Relaxed surfaces of SrAu2Sn2 (P4/nmm)

Miller indices refer to the conventional cell with roughly a = 4.7 Å, c = 11.3 Å. A slab's termination, or an adsorbate's site, needn't be the most stable one. Unless it was free, the lattice is the bulk crystal's, which may come from another functional.

A (112) slab (16 Au, 16 Sn and 8 Sr atoms), relaxed in r2SCAN:
40
Lattice="6.6779 0 0 0 13.1243 0 0 0 25.4377" pbc="T T F"
Sn 0 11.565 7.479
Au 0 5.062 8.226
Sn 1.796 2.952 8.355
Sn 4.882 2.952 8.355
Sr 3.339 12.777 8.494
Sr 3.339 6.428 8.624
Au 1.81 9.862 8.551
Au 4.868 9.862 8.551
Sn 0 7.714 8.806
Au 0 0.755 8.946
Au 3.339 3.641 10.73
Sn 3.339 10.016 10.798
Sn 1.619 1.497 11.216
Sn 5.059 1.497 11.216
Au 1.514 7.962 11.157
Au 5.164 7.962 11.157
Sr 0 11.221 11.225
Sr 0 4.868 11.34
Au 3.339 12.507 11.91
Sn 3.339 6.015 11.998
Sn 0 8.341 13.439
Au 0 1.849 13.528
Sr 3.339 9.488 14.097
Sr 3.339 3.135 14.212
Sn 1.72 12.859 14.222
Sn 4.958 12.859 14.222
Au 1.825 6.394 14.281
Au 4.853 6.394 14.281
Sn 0 4.34 14.64
Au 0 10.715 14.708
Au 3.339 0.477 16.491
Sn 3.339 6.642 16.632
Sr 0 7.928 16.814
Sr 0 1.579 16.944
Au 1.529 4.494 16.887
Au 5.149 4.494 16.887
Sn 1.543 11.404 17.083
Sn 5.135 11.404 17.083
Au 3.339 9.294 17.212
Sn 3.339 2.791 17.959

A (110) slab (16 Au, 16 Sn and 8 Sr atoms), relaxed in r2SCAN:
40
Lattice="6.6779 0 0 0 11.2983 0 0 0 28.7559" pbc="T T F"
Sn 0 10.217 7.7
Sr 3.339 8.588 8.063
Au 0 7.556 8.366
Sn 1.81 5.641 9.356
Sn 4.868 5.641 9.356
Au 1.903 11.103 9.391
Au 4.775 11.103 9.391
Sn 0 1.348 10.711
Au 0 4.062 10.819
Sr 3.339 2.643 10.95
Au 3.339 7.316 11.203
Sr 0 8.66 11.247
Sn 3.339 9.994 11.455
Sn 1.622 5.636 12.597
Sn 5.056 5.636 12.597
Au 1.437 0.138 12.799
Au 5.241 0.138 12.799
Sn 3.339 1.511 14.214
Sr 0 2.846 14.218
Au 3.339 4.226 14.297
Au 0 7.072 14.459
Sr 3.339 8.452 14.538
Sn 0 9.788 14.542
Au 1.902 11.161 15.957
Au 4.776 11.161 15.957
Sn 1.717 5.662 16.159
Sn 4.961 5.662 16.159
Sn 0 1.305 17.301
Sr 3.339 2.638 17.509
Au 0 3.982 17.553
Sr 0 8.655 17.806
Au 3.339 7.236 17.937
Sn 3.339 9.95 18.044
Au 1.436 0.196 19.365
Au 5.242 0.196 19.365
Sn 1.529 5.657 19.4
Sn 5.149 5.657 19.4
Au 3.339 3.743 20.389
Sr 0 2.711 20.692
Sn 3.339 1.081 21.056

A (100) slab (12 Au, 12 Sn and 6 Sr atoms), relaxed in r2SCAN with the first 10 atoms held:
30
Lattice="4.722 0 0 0 11.2983 0 0 0 27.205" pbc="T T F"
Au 3.542 0 12.422
Sn 1.181 1.435 12.422
Au 1.181 4.116 12.422
Sn 3.542 5.649 12.422
Sr 1.181 8.609 12.422
Au 1.181 0 14.783
Sr 3.542 2.689 14.783
Sn 1.181 5.649 14.783
Au 3.542 7.182 14.783
Sn 3.542 9.864 14.783
Sn 1.181 1.231 7.377
Sn 3.542 5.45 7.568
Au 3.542 11.245 7.814
Au 1.181 3.899 7.909
Sr 1.181 8.598 7.933
Au 1.181 0.07 9.947
Au 3.542 7.105 9.933
Sr 3.542 2.624 10.021
Sn 1.181 5.615 10.013
Sn 3.542 9.824 10.151
Sn 1.181 1.474 17.055
Sn 3.542 5.683 17.192
Sr 1.181 8.674 17.184
Au 1.181 4.193 17.272
Au 3.542 11.228 17.258
Sr 3.542 2.7 19.272
Au 3.542 7.399 19.296
Au 1.181 0.053 19.391
Sn 1.181 5.848 19.637
Sn 3.542 10.067 19.828

A (113) slab (20 Au, 20 Sn and 10 Sr atoms), relaxed in r2SCAN with the first 18 atoms held:
50
Lattice="6.6779 0 0 3.339 15.0993 0 0 0 27.4102" pbc="T T F"
Au 1.669 6.239 11.68
Au 5.008 6.239 11.68
Sn 3.339 4.058 11.978
Sr 6.678 9.359 12.215
Au 3.339 14.936 12.697
Sn 5.008 12.681 12.929
Sn 8.347 12.681 12.929
Au 3.339 10.427 13.162
Sr 3.339 0.904 13.644
Sn 6.678 6.205 13.881
Au 1.669 4.024 14.179
Au 5.008 4.024 14.179
Sn 6.678 1.843 14.476
Sr 3.339 7.144 14.713
Au 6.678 12.72 15.195
Sn 5.008 10.466 15.428
Sn 8.347 10.466 15.428
Au 6.678 8.212 15.66
Sn 1.818 2.351 7.765
Sn 4.854 2.352 7.763
Au 6.674 4.398 8.232
Au 6.674 0.477 8.55
Sn 6.678 10.611 8.547
Sr 3.338 5.515 8.797
Au 4.766 8.853 9.193
Au 8.588 8.851 9.195
Sn 6.677 6.784 9.471
Sr 3.338 11.738 9.784
Au 3.336 2.071 10.17
Sn 5.125 14.857 10.443
Sn 8.228 14.86 10.447
Au 6.678 12.412 10.607
Sr 6.677 3.12 11.181
Sn 3.339 8.371 11.466
Sr 3.341 13.73 16.159
Sn 3.337 3.875 16.461
Au 1.449 1.842 16.84
Au 5.232 1.851 16.842
Sn 6.683 14.902 16.8
Sr 6.678 5.001 17.13
Au 3.338 10.588 17.748
Au 3.342 6.222 17.76
Sn 5.099 8.317 18.058
Sn 8.258 8.314 18.055
Sr 6.678 11.452 18.495
Au 5.246 14.257 19.06
Au 8.106 14.257 19.068
Sn 6.675 1.215 19.193
Sr 3.337 2.091 19.463
Sn 3.338 12.505 19.766
